Relaxed structures from a DFT study of N on O's site in InGaZnO4 (P2/m)

They can include metastable forms and reference structures, such as a clean host or a free molecule. Learned potentials proposed many of the starting structures, and made any amorphous part.

A periodic cell (Ga24In24NO95Zn24, net moment 1 μB), relaxed in HSE06:
168
Lattice="-9.4983 3.2922 -8.6329 -2.0037 -9.8765 8.6329 -7.7547 6.5843 8.6329" pbc="T T T"
O -11.453 4.934 -5.455
O -8.6 3.286 -5.329
In -10.501 -0.002 -4.312
In -7.626 1.645 -4.318
In -10.501 3.289 -4.328
O -6.656 -0.002 -3.306
O -12.397 3.296 -3.312
O -9.553 -1.65 -3.187
O -9.552 1.644 -3.193
Zn -12.445 0.006 -1.32
Zn -6.692 -0.004 -1.317
Zn -12.439 3.305 -1.321
Zn -6.689 3.286 -1.328
Ga -9.542 4.919 -1.271
Zn -12.441 6.584 -1.325
Ga -9.551 -1.649 -1.243
Ga -9.549 1.64 -1.248
Ga -3.805 1.647 -1.236
Ga -15.305 8.227 -1.246
O -10.461 -3.296 -1.037
O -10.461 -0.003 -1.042
O -4.713 -0.002 -1.042
O -10.454 3.281 -1.043
O -7.709 -1.652 -0.929
O -7.709 1.643 -0.928
O -13.463 1.655 -0.932
O -13.471 4.945 -0.924
O -9.538 -4.943 0.928
O -9.541 -1.644 0.927
O -3.793 -1.647 0.931
O -3.797 1.647 0.925
O -9.542 1.651 0.933
O -15.297 4.937 0.939
O -9.559 4.967 0.943
O -15.294 8.225 0.937
O -12.544 -3.29 1.039
O -6.79 -3.295 1.042
O -12.543 0.005 1.035
O -6.792 -0.001 1.044
O -1.041 -0.003 1.039
O -12.541 3.297 1.042
O -6.799 3.294 1.053
O -12.538 6.583 1.076
Ga -7.697 -4.942 1.242
Ga -13.456 -1.642 1.232
Ga -7.699 -1.649 1.243
Ga -1.951 -1.649 1.246
Ga -7.702 1.646 1.246
Ga -13.454 1.651 1.239
Ga -13.456 4.939 1.249
Zn -10.561 -6.588 1.317
Zn -10.56 -3.294 1.307
Zn -4.81 -3.295 1.328
Zn -10.561 0.003 1.315
Zn -4.812 -0.001 1.325
Zn -10.56 3.3 1.319
Zn -16.315 6.582 1.328
O -7.698 -4.938 3.19
O -13.456 -1.64 3.176
O -7.698 -1.648 3.189
O -1.953 -1.648 3.192
O -13.455 1.649 3.186
O -7.7 1.645 3.191
O -13.454 4.937 3.199
O -7.707 4.941 3.193
O -13.451 8.23 3.199
O -10.599 -3.293 3.294
O -4.855 -3.29 3.317
O -10.603 0.006 3.301
O -4.854 -0.001 3.313
O -16.357 3.289 3.316
O -10.603 3.299 3.311
O -4.856 3.293 3.307
O -16.357 6.58 3.317
O -10.608 6.586 3.353
In -6.753 -6.585 4.318
In -9.626 -4.94 4.302
In -3.879 -4.937 4.319
In -12.505 -3.292 4.278
In -6.755 -3.292 4.322
In -15.381 -1.645 4.311
In -9.627 -1.645 4.301
In -3.879 -1.645 4.322
In -12.505 0.004 4.302
In -6.753 0.001 4.317
In -15.38 1.644 4.32
In -9.629 1.647 4.309
In -3.878 1.646 4.313
In -12.504 3.293 4.315
In -6.754 3.293 4.312
In -15.381 4.935 4.32
In -9.627 4.935 4.336
In -12.512 6.584 4.336
O -8.655 -6.584 5.318
O -2.9 -6.58 5.329
O -14.401 -3.291 5.301
O -8.66 -3.292 5.32
O -2.903 -3.29 5.325
O -14.4 -0.004 5.319
O -8.655 0 5.315
O -14.403 3.288 5.323
O -8.65 3.287 5.323
O -11.552 -4.944 5.41
O -5.807 -4.938 5.445
O -11.552 -1.639 5.41
O -5.807 -1.644 5.444
O -17.308 1.644 5.445
O -11.554 1.648 5.436
O -5.805 1.648 5.44
O -5.809 -8.227 5.453
O -11.559 4.933 5.451
Zn -2.944 -6.581 7.316
Zn -8.71 -3.29 7.311
Zn -14.44 -0.013 7.31
Zn -8.693 0.008 7.304
Zn -14.445 3.286 7.311
Zn -8.695 3.291 7.313
Zn -8.694 6.582 7.319
Ga -5.812 -4.934 7.39
Ga -11.545 -1.625 7.363
Ga -5.809 -1.643 7.391
Ga -17.303 1.641 7.39
Ga -5.809 1.648 7.387
Ga -11.553 1.653 7.383
Ga -11.558 4.937 7.395
N -12.48 -3.291 7.513
O -6.718 -6.583 7.594
O -6.723 -3.288 7.586
O -18.216 -0.004 7.595
O -12.456 0.013 7.59
O -6.718 0.004 7.59
O -12.466 3.29 7.595
O -6.718 3.292 7.592
O -3.964 -8.23 7.706
O -9.71 -4.954 7.71
O -3.967 -4.935 7.704
O -15.473 -1.651 7.708
O -9.71 -1.627 7.711
O -15.461 1.637 7.702
O -9.715 1.648 7.706
O -9.715 4.935 7.705
O -5.802 -4.934 9.558
O -11.562 -1.672 9.579
O -5.798 -1.644 9.559
O -11.546 1.643 9.575
O -8.8 -3.291 9.674
O -14.542 -0.005 9.678
O -8.801 -0.001 9.69
O -8.796 3.29 9.681
Ga -3.956 -8.231 9.867
Ga -9.713 -4.934 9.875
Ga -15.457 -1.648 9.883
Ga -9.713 -1.648 9.878
Ga -9.707 1.646 9.885
Zn -6.821 -6.581 9.952
Zn -12.58 -3.291 10.031
Zn -6.82 -3.289 9.954
Zn -12.563 -0.006 9.958
Zn -6.82 0 9.959
O -9.711 -1.647 11.829
O -9.706 1.647 11.832
O -6.859 -3.291 11.944
O -12.606 -0.003 11.951
In -8.759 -3.293 12.95
In -8.758 -0.002 12.95
In -11.631 -1.642 12.971
O -10.652 -3.293 13.965
O -7.809 -4.94 14.073

A periodic cell (Ga24In24NO95Zn24, charge -1), relaxed in HSE06:
168
Lattice="-9.4983 3.2922 -8.6329 -2.0037 -9.8765 8.6329 -7.7547 6.5843 8.6329" pbc="T T T"
O -11.451 4.936 -5.457
O -8.598 3.283 -5.33
In -10.5 0.001 -4.318
In -7.625 1.648 -4.308
In -10.501 3.291 -4.328
O -6.636 -0.002 -3.322
O -12.4 3.295 -3.313
O -9.552 -1.645 -3.185
O -9.555 1.644 -3.193
Zn -12.445 0.009 -1.32
Zn -6.685 -0.001 -1.337
Ga -3.8 1.643 -1.278
Zn -12.434 3.316 -1.315
Zn -6.704 3.302 -1.312
Ga -9.586 4.99 -1.274
Zn -12.377 6.583 -1.332
Ga -9.552 -1.645 -1.241
Ga -9.552 1.657 -1.242
Ga -15.301 8.224 -1.234
O -10.464 -3.294 -1.045
O -10.463 0.002 -1.047
O -4.707 -0.002 -1.046
O -10.451 3.3 -1.042
O -7.707 -1.647 -0.933
O -7.707 1.638 -0.94
O -13.465 1.656 -0.939
O -13.473 4.952 -0.926
O -9.544 -4.942 0.922
O -9.541 -1.649 0.922
O -3.794 -1.644 0.934
O -9.537 1.633 0.92
O -3.794 1.646 0.925
O -15.312 4.932 0.933
O -15.313 8.232 0.925
O -12.546 -3.293 1.029
O -6.789 -3.293 1.039
O -12.545 0.003 1.032
O -6.789 -0.002 1.043
O -1.045 -0.001 1.043
O -12.549 3.291 1.038
O -6.775 3.28 1.033
O -9.508 4.874 1.099
Ga -7.699 -4.944 1.245
Ga -13.454 -1.646 1.234
Ga -7.698 -1.646 1.24
Ga -1.954 -1.645 1.237
Ga -7.698 1.646 1.243
Ga -13.454 1.65 1.246
Ga -13.468 4.938 1.248
O -12.611 6.581 1.16
Zn -10.572 -6.586 1.318
Zn -10.566 -3.295 1.312
Zn -4.808 -3.284 1.331
Zn -10.562 -0.001 1.315
Zn -4.808 0.002 1.314
Zn -10.564 3.28 1.323
Zn -16.318 6.582 1.327
O -7.706 -4.928 3.192
O -13.453 -1.644 3.173
O -7.702 -1.646 3.186
O -1.954 -1.647 3.19
O -13.455 1.641 3.192
O -7.701 1.645 3.188
O -13.473 4.902 3.206
O -7.644 4.939 3.21
O -13.476 8.261 3.204
O -10.602 -3.292 3.294
O -4.858 -3.286 3.319
O -10.599 0.006 3.297
O -4.856 0 3.308
O -16.349 3.288 3.327
O -10.625 3.26 3.321
O -4.859 3.291 3.304
O -16.356 6.58 3.317
O -10.612 6.584 3.26
In -9.625 4.944 4.229
In -6.759 -6.581 4.333
In -9.632 -4.938 4.309
In -3.88 -4.936 4.326
In -12.506 -3.294 4.311
In -6.76 -3.29 4.326
In -15.378 -1.649 4.314
In -9.631 -1.645 4.305
In -3.879 -1.642 4.32
In -12.502 -0.001 4.305
In -6.755 0.003 4.314
In -15.374 1.64 4.33
In -9.63 1.645 4.322
In -3.879 1.646 4.307
In -12.505 3.287 4.337
In -6.749 3.293 4.325
In -15.376 4.934 4.326
In -12.499 6.583 4.252
O -8.66 -6.574 5.33
O -2.909 -6.596 5.31
O -14.417 -3.295 5.286
O -8.662 -3.287 5.327
O -2.901 -3.29 5.323
O -14.395 -0.009 5.328
O -8.654 -0.001 5.318
O -14.406 3.282 5.338
O -8.661 3.306 5.304
O -5.801 -8.239 5.419
O -11.55 -4.95 5.398
O -11.548 -1.636 5.396
O -5.808 -1.643 5.439
O -11.558 1.633 5.449
O -5.808 1.644 5.438
O -11.549 4.946 5.42
O -5.812 -4.926 5.45
O -17.291 1.644 5.461
Zn -2.951 -6.59 7.294
Zn -8.73 -3.287 7.328
Zn -14.431 -0.028 7.323
Zn -8.706 -0.007 7.314
Zn -14.442 3.283 7.323
Zn -8.701 3.297 7.289
Zn -8.704 6.582 7.271
Ga -5.814 -4.932 7.393
Ga -11.59 -1.697 7.355
Ga -5.81 -1.643 7.387
Ga -17.302 1.639 7.4
Ga -11.554 1.635 7.396
Ga -5.807 1.646 7.389
Ga -11.553 4.939 7.356
O -6.712 -6.588 7.573
O -6.727 -3.286 7.585
O -18.227 -0.003 7.58
O -12.451 -0.009 7.605
O -6.72 0 7.579
O -12.458 3.295 7.577
O -6.726 3.289 7.583
O -3.966 -8.237 7.699
O -9.737 -4.946 7.717
O -3.965 -4.938 7.695
N -12.492 -3.291 7.718
O -15.47 -1.661 7.717
O -9.738 -1.63 7.718
O -15.457 1.632 7.712
O -9.71 1.652 7.7
O -9.717 4.94 7.703
O -5.799 -4.937 9.55
O -5.797 -1.646 9.563
O -11.543 1.666 9.563
O -8.787 -3.29 9.672
O -11.51 -1.584 9.746
O -14.551 -0.003 9.684
O -8.779 0.013 9.682
O -8.797 3.296 9.683
Zn -12.555 -3.292 9.798
Ga -3.958 -8.233 9.864
Ga -9.694 -4.947 9.885
Ga -15.471 -1.649 9.88
Ga -9.693 -1.635 9.891
Ga -9.703 1.648 9.881
Zn -6.81 -6.589 9.953
Zn -6.819 -3.29 9.961
Zn -12.566 0.012 9.958
Zn -6.814 -0.002 9.971
O -9.704 1.647 11.83
O -9.644 -1.646 11.851
O -6.845 -3.292 11.95
O -12.628 0.036 11.959
In -11.629 -1.651 12.863
In -8.745 -3.294 12.973
In -8.751 -0.002 12.964
O -10.672 -3.293 13.924
O -7.796 -4.941 14.087

A periodic cell (Ga24In24NO95Zn24, net moment 1 μB), relaxed in DD-r2SCAN (24.7% exact exchange):
168
Lattice="-9.4467 3.2725 -8.5453 -1.9887 -9.8174 8.5453 -7.7065 6.545 8.5453" pbc="T T T"
O -11.388 4.905 -5.403
O -8.552 3.266 -5.28
In -10.442 -0.001 -4.269
In -7.583 1.635 -4.276
In -10.442 3.269 -4.285
O -6.619 -0.001 -3.269
O -12.326 3.277 -3.275
O -9.499 -1.64 -3.153
O -9.498 1.635 -3.159
Zn -12.371 0.007 -1.3
Zn -6.652 -0.004 -1.296
Zn -12.364 3.285 -1.301
Zn -6.648 3.266 -1.307
Ga -9.487 4.888 -1.253
Zn -12.373 6.545 -1.306
Ga -9.497 -1.639 -1.225
Ga -9.496 1.63 -1.23
Ga -3.785 1.638 -1.218
Ga -15.219 8.179 -1.228
O -10.4 -3.277 -1.024
O -10.401 -0.003 -1.029
O -4.685 -0.001 -1.029
O -10.392 3.261 -1.029
O -7.666 -1.642 -0.921
O -13.386 1.646 -0.924
O -7.666 1.633 -0.92
O -13.395 4.915 -0.916
O -9.48 -4.913 0.919
O -9.483 -1.634 0.918
O -3.769 -1.637 0.922
O -9.485 1.641 0.924
O -3.773 1.637 0.917
O -15.207 4.907 0.93
O -9.502 4.939 0.931
O -15.203 8.176 0.928
O -12.471 -3.27 1.025
O -6.75 -3.275 1.027
O -12.47 0.006 1.021
O -6.752 -0.001 1.029
O -1.035 -0.002 1.025
O -12.468 3.278 1.028
O -6.759 3.275 1.038
O -12.464 6.544 1.061
Ga -7.649 -4.913 1.223
Ga -13.376 -1.631 1.213
Ga -7.652 -1.639 1.224
Ga -1.938 -1.638 1.227
Ga -13.373 1.642 1.22
Ga -7.655 1.636 1.226
Ga -13.375 4.91 1.23
Zn -10.501 -6.548 1.295
Zn -10.499 -3.274 1.285
Zn -4.784 -3.275 1.306
Zn -10.502 0.004 1.292
Zn -4.785 0 1.303
Zn -10.499 3.281 1.297
Zn -16.221 6.543 1.306
O -13.376 -1.63 3.14
O -7.65 -4.908 3.153
O -7.651 -1.638 3.153
O -1.94 -1.638 3.156
O -13.375 1.64 3.15
O -7.653 1.635 3.155
O -13.374 4.909 3.163
O -7.661 4.912 3.157
O -13.371 8.181 3.162
O -10.536 -3.272 3.256
O -4.826 -3.27 3.279
O -10.54 0.007 3.263
O -4.824 0 3.275
O -16.26 3.269 3.277
O -10.539 3.281 3.273
O -4.826 3.274 3.269
O -16.261 6.541 3.278
O -10.545 6.546 3.318
In -12.43 -3.271 4.233
In -6.712 -6.545 4.273
In -9.568 -4.91 4.257
In -3.855 -4.907 4.273
In -6.714 -3.272 4.278
In -15.29 -1.635 4.266
In -9.569 -1.634 4.256
In -3.854 -1.634 4.278
In -12.43 0.005 4.257
In -6.712 0.001 4.272
In -15.289 1.635 4.275
In -9.571 1.638 4.265
In -3.854 1.637 4.268
In -12.429 3.274 4.27
In -6.713 3.274 4.267
In -15.29 4.905 4.275
In -9.569 4.905 4.293
In -12.438 6.545 4.293
O -14.315 -3.271 5.249
O -8.602 -6.544 5.266
O -2.88 -6.539 5.278
O -8.608 -3.272 5.268
O -2.884 -3.271 5.273
O -14.314 -0.003 5.268
O -8.602 0 5.264
O -14.317 3.269 5.272
O -8.598 3.267 5.273
O -5.773 -8.176 5.4
O -11.483 -4.915 5.357
O -5.771 -4.908 5.391
O -11.483 -1.628 5.356
O -5.772 -1.634 5.391
O -17.206 1.634 5.391
O -11.485 1.639 5.383
O -5.77 1.638 5.387
O -11.491 4.904 5.398
Zn -2.922 -6.541 7.249
Zn -8.655 -3.27 7.244
Zn -14.35 -0.012 7.243
Zn -8.637 0.009 7.237
Zn -14.356 3.266 7.245
Zn -8.64 3.272 7.247
Ga -5.777 -4.904 7.32
Ga -11.475 -1.613 7.292
Ga -5.773 -1.633 7.321
Ga -17.201 1.631 7.32
Ga -11.484 1.644 7.314
Ga -5.774 1.638 7.317
Ga -11.489 4.908 7.326
Zn -8.639 6.543 7.253
N -12.405 -3.271 7.435
O -6.675 -6.542 7.52
O -6.681 -3.268 7.512
O -18.107 -0.003 7.521
O -12.38 0.014 7.517
O -6.676 0.004 7.517
O -12.39 3.271 7.521
O -6.675 3.272 7.518
O -3.939 -8.18 7.626
O -9.651 -4.924 7.63
O -3.942 -4.905 7.625
O -15.382 -1.64 7.628
O -9.651 -1.617 7.631
O -15.369 1.627 7.622
O -9.656 1.639 7.627
O -9.657 4.906 7.625
O -5.763 -4.904 9.461
O -11.49 -1.664 9.479
O -5.759 -1.634 9.462
O -11.474 1.634 9.478
O -8.746 -3.271 9.571
O -14.454 -0.005 9.575
O -8.746 0 9.588
O -8.742 3.271 9.578
Ga -3.927 -8.181 9.761
Zn -6.779 -6.541 9.842
Ga -9.652 -4.905 9.769
Zn -6.779 -3.268 9.844
Ga -15.361 -1.638 9.775
Ga -9.652 -1.637 9.771
Zn -12.487 -0.007 9.847
Zn -6.778 0 9.849
Ga -9.644 1.636 9.777
Zn -12.505 -3.271 9.925
O -9.65 -1.637 11.705
O -9.644 1.638 11.708
O -6.815 -3.27 11.818
O -12.528 -0.004 11.824
In -8.702 -3.273 12.817
In -11.558 -1.631 12.84
In -8.702 -0.002 12.817
O -10.584 -3.272 13.827
O -7.759 -4.91 13.933

A periodic cell (Ga24In24NO95Zn24, charge -1), relaxed in DD-r2SCAN (24.7% exact exchange):
168
Lattice="-9.4467 3.2725 -8.5453 -1.9887 -9.8174 8.5453 -7.7065 6.545 8.5453" pbc="T T T"
O -11.385 4.907 -5.401
O -8.549 3.263 -5.277
In -10.441 0.001 -4.272
In -7.583 1.638 -4.26
In -10.442 3.272 -4.283
O -6.598 -0.002 -3.282
O -12.329 3.275 -3.273
O -9.502 1.634 -3.155
O -9.499 -1.635 -3.148
Zn -12.372 0.009 -1.297
Zn -6.644 -0.002 -1.312
Ga -3.78 1.633 -1.257
Zn -12.361 3.297 -1.291
Zn -6.663 3.281 -1.288
Ga -9.532 4.959 -1.252
Zn -12.31 6.544 -1.308
Ga -9.499 -1.635 -1.22
Ga -9.498 1.646 -1.221
Ga -15.215 8.175 -1.213
O -10.404 -3.274 -1.029
O -10.403 0.002 -1.03
O -4.679 -0.002 -1.029
O -10.39 3.28 -1.023
O -7.665 -1.637 -0.921
O -13.388 1.646 -0.928
O -7.664 1.627 -0.929
O -13.397 4.922 -0.914
O -9.487 -4.912 0.917
O -9.484 -1.64 0.916
O -3.77 -1.634 0.926
O -9.48 1.623 0.914
O -3.769 1.636 0.919
O -15.222 4.902 0.927
O -15.223 8.183 0.919
O -12.472 -3.273 1.017
O -6.749 -3.273 1.027
O -12.472 0.003 1.021
O -6.75 -0.002 1.031
O -1.039 -0.001 1.032
O -12.477 3.272 1.026
O -6.735 3.26 1.021
O -9.451 4.846 1.094
O -12.539 6.542 1.149
Ga -7.652 -4.914 1.23
Ga -13.373 -1.637 1.219
Ga -7.652 -1.636 1.225
Ga -1.94 -1.635 1.22
Ga -13.374 1.641 1.229
Ga -7.651 1.636 1.227
Ga -13.388 4.908 1.233
Zn -10.513 -6.546 1.299
Zn -10.507 -3.275 1.295
Zn -4.781 -3.264 1.311
Zn -10.502 -0.001 1.296
Zn -4.782 0.002 1.295
Zn -10.505 3.26 1.302
Zn -16.224 6.543 1.308
O -13.373 -1.635 3.142
O -7.66 -4.898 3.159
O -7.655 -1.637 3.154
O -1.941 -1.637 3.156
O -13.375 1.632 3.159
O -7.655 1.636 3.156
O -13.394 4.871 3.173
O -7.595 4.909 3.176
O -10.551 6.545 3.225
O -13.397 8.213 3.172
O -10.541 -3.272 3.262
O -4.829 -3.266 3.284
O -10.536 0.007 3.262
O -4.827 -0.001 3.273
O -10.563 3.239 3.285
O -16.253 3.268 3.292
O -4.83 3.272 3.268
O -16.259 6.541 3.283
In -9.567 4.913 4.184
In -12.426 6.544 4.211
In -6.718 -6.541 4.292
In -9.574 -4.908 4.268
In -3.856 -4.906 4.284
In -12.432 -3.274 4.278
In -6.719 -3.27 4.285
In -15.287 -1.639 4.272
In -9.573 -1.635 4.264
In -3.854 -1.632 4.279
In -12.428 -0.001 4.263
In -6.714 0.003 4.273
In -15.283 1.63 4.289
In -9.573 1.635 4.281
In -3.855 1.636 4.265
In -12.431 3.267 4.296
In -6.708 3.273 4.284
In -15.285 4.904 4.285
O -14.334 -3.275 5.239
O -2.89 -6.558 5.261
O -8.608 -6.534 5.283
O -11.479 -4.923 5.349
O -8.61 -3.267 5.28
O -2.882 -3.271 5.275
O -11.477 -1.623 5.348
O -14.309 -0.009 5.28
O -8.601 -0.001 5.271
O -14.321 3.262 5.291
O -8.609 3.287 5.255
O -5.764 -8.19 5.369
O -5.776 -4.896 5.4
O -5.773 -1.633 5.39
O -17.189 1.635 5.411
O -11.49 1.623 5.399
O -5.773 1.634 5.389
O -11.479 4.917 5.37
Zn -2.929 -6.551 7.23
Zn -8.646 3.278 7.226
Zn -8.649 6.543 7.206
Ga -5.778 -4.903 7.326
Zn -8.676 -3.268 7.264
Ga -11.52 -1.685 7.289
Ga -5.775 -1.633 7.322
Zn -14.343 -0.028 7.259
Zn -8.65 -0.006 7.251
Ga -17.2 1.63 7.333
Ga -11.486 1.626 7.33
Ga -5.773 1.637 7.323
Zn -14.354 3.263 7.26
Ga -11.484 4.91 7.29
O -6.669 -6.549 7.503
O -6.685 -3.266 7.515
O -18.12 -0.002 7.509
O -12.375 -0.009 7.537
O -6.678 -0.001 7.509
O -12.382 3.275 7.506
O -6.684 3.269 7.512
O -3.941 -8.187 7.623
O -9.679 -4.918 7.643
O -3.94 -4.908 7.618
N -12.417 -3.271 7.638
O -15.38 -1.65 7.641
O -9.681 -1.619 7.644
O -15.366 1.622 7.635
O -9.652 1.643 7.624
O -9.658 4.912 7.628
O -5.76 -4.907 9.457
O -5.758 -1.637 9.468
O -11.471 1.656 9.469
O -8.732 -3.271 9.572
O -14.464 -0.003 9.584
O -8.725 0.013 9.582
O -8.743 3.276 9.583
Zn -12.482 -3.272 9.706
O -11.439 -1.575 9.654
Ga -3.929 -8.183 9.762
Zn -6.768 -6.55 9.846
Ga -9.632 -4.917 9.78
Ga -15.376 -1.639 9.778
Ga -9.631 -1.626 9.786
Zn -12.492 0.013 9.849
Ga -9.641 1.638 9.777
Zn -6.777 -3.271 9.855
Zn -6.773 -0.003 9.864
O -9.58 -1.636 11.729
O -9.643 1.637 11.709
O -6.8 -3.272 11.828
O -12.552 0.037 11.835
In -11.556 -1.64 12.73
In -8.689 -3.274 12.844
In -8.695 -0.001 12.835
O -10.607 -3.273 13.786
O -7.746 -4.911 13.95

A periodic cell (Ga24In24NO95Zn24, net moment 1 μB), relaxed in r2SCAN:
168
Lattice="-9.5138 3.2959 -8.5977 -2.0024 -9.8877 8.5977 -7.7605 6.5918 8.5977" pbc="T T T"
O -11.47 4.94 -5.438
O -8.613 3.291 -5.317
In -10.516 -0.001 -4.296
In -7.638 1.648 -4.299
In -10.516 3.293 -4.309
O -6.663 -0.001 -3.285
O -12.414 3.3 -3.286
O -9.566 -1.651 -3.169
O -9.565 1.648 -3.174
Zn -12.459 0.007 -1.305
Zn -6.699 -0.003 -1.304
Zn -12.453 3.31 -1.303
Zn -6.697 3.291 -1.31
Ga -9.56 4.931 -1.254
Zn -12.444 6.592 -1.312
Ga -9.566 -1.65 -1.229
Ga -9.564 1.643 -1.232
Ga -3.812 1.648 -1.227
Ga -15.326 8.236 -1.23
O -10.48 -3.299 -1.026
O -10.48 -0.002 -1.029
O -4.723 -0.001 -1.031
O -10.471 3.288 -1.027
O -7.717 -1.652 -0.925
O -7.717 1.645 -0.923
O -13.478 1.657 -0.927
O -13.484 4.955 -0.918
O -9.551 -4.948 0.921
O -9.553 -1.646 0.921
O -3.799 -1.648 0.924
O -3.802 1.649 0.919
O -9.554 1.651 0.927
O -15.318 4.943 0.931
O -9.568 4.967 0.947
O -15.315 8.236 0.929
O -12.554 -3.294 1.028
O -6.792 -3.299 1.027
O -12.553 0.005 1.023
O -6.793 -0.001 1.03
O -1.037 -0.002 1.026
O -12.551 3.3 1.027
O -6.798 3.297 1.038
O -12.553 6.591 1.075
Ga -7.703 -4.947 1.226
Ga -7.705 -1.65 1.227
Ga -13.469 -1.644 1.217
Ga -1.95 -1.649 1.23
Ga -7.706 1.647 1.23
Ga -13.466 1.653 1.224
Ga -13.47 4.944 1.235
Zn -10.576 -6.594 1.301
Zn -10.573 -3.297 1.29
Zn -4.816 -3.297 1.311
Zn -10.575 0.003 1.299
Zn -4.818 -0.001 1.308
Zn -10.575 3.301 1.302
Zn -16.336 6.59 1.311
O -7.706 -4.943 3.17
O -13.472 -1.642 3.158
O -7.706 -1.649 3.17
O -1.954 -1.649 3.172
O -7.707 1.647 3.172
O -13.47 1.651 3.168
O -13.471 4.939 3.179
O -7.71 4.946 3.173
O -13.47 8.244 3.179
O -10.609 -3.296 3.27
O -4.859 -3.293 3.292
O -10.614 0.005 3.278
O -4.857 -0.001 3.289
O -16.374 3.293 3.291
O -10.616 3.3 3.286
O -4.857 3.297 3.285
O -16.375 6.589 3.292
O -10.618 6.593 3.309
In -6.76 -6.591 4.301
In -9.636 -4.944 4.285
In -3.882 -4.942 4.299
In -12.517 -3.295 4.259
In -6.761 -3.295 4.304
In -15.397 -1.646 4.294
In -9.636 -1.647 4.284
In -3.881 -1.646 4.304
In -12.518 0.004 4.286
In -6.759 0.001 4.299
In -15.396 1.647 4.303
In -9.638 1.649 4.292
In -3.881 1.648 4.296
In -12.517 3.296 4.299
In -6.759 3.296 4.296
In -15.398 4.941 4.303
In -9.637 4.942 4.306
In -12.524 6.592 4.306
O -8.664 -6.589 5.307
O -2.903 -6.589 5.313
O -14.414 -3.295 5.292
O -8.669 -3.296 5.309
O -2.904 -3.294 5.313
O -14.416 -0.004 5.309
O -8.663 0 5.304
O -14.419 3.292 5.313
O -8.66 3.293 5.309
O -5.811 -8.238 5.43
O -11.565 -4.947 5.396
O -5.811 -4.943 5.427
O -11.565 -1.644 5.396
O -5.812 -1.646 5.427
O -17.326 1.647 5.428
O -11.566 1.648 5.421
O -5.809 1.649 5.425
O -11.569 4.942 5.428
Zn -2.944 -6.589 7.292
Zn -8.717 -3.294 7.293
Ga -11.562 -1.633 7.345
Zn -14.453 -0.014 7.293
Zn -8.699 0.007 7.286
Zn -14.458 3.29 7.293
Zn -8.702 3.296 7.291
Zn -8.701 6.59 7.294
Ga -5.818 -4.94 7.369
Ga -5.815 -1.645 7.37
Ga -17.324 1.643 7.369
Ga -11.566 1.654 7.364
Ga -5.814 1.651 7.368
Ga -11.571 4.944 7.37
N -12.5 -3.295 7.521
O -6.727 -6.591 7.568
O -6.733 -3.292 7.564
O -18.241 -0.003 7.569
O -12.472 0.01 7.571
O -6.728 0.004 7.568
O -12.482 3.296 7.569
O -6.729 3.296 7.569
O -3.964 -8.239 7.674
O -9.719 -4.958 7.682
O -3.967 -4.94 7.673
O -15.485 -1.657 7.679
O -9.719 -1.63 7.682
O -15.475 1.639 7.672
O -9.72 1.651 7.676
O -9.722 4.942 7.673
O -5.806 -4.94 9.516
O -11.57 -1.668 9.546
O -5.802 -1.646 9.519
O -11.557 1.647 9.53
O -8.8 -3.294 9.624
O -14.551 -0.005 9.627
O -8.801 0.001 9.64
O -8.797 3.296 9.631
Ga -3.954 -8.24 9.817
Ga -9.714 -4.941 9.826
Ga -15.471 -1.648 9.832
Ga -9.714 -1.648 9.828
Ga -9.71 1.649 9.832
Zn -6.824 -6.59 9.901
Zn -12.594 -3.295 9.946
Zn -6.824 -3.293 9.903
Zn -12.576 -0.003 9.904
Zn -6.824 0 9.907
O -9.713 -1.649 11.773
O -9.712 1.65 11.775
O -6.861 -3.294 11.885
O -12.618 0 11.888
In -8.762 -3.296 12.898
In -11.64 -1.645 12.906
In -8.762 -0.001 12.896
O -10.663 -3.296 13.912
O -7.811 -4.945 14.022
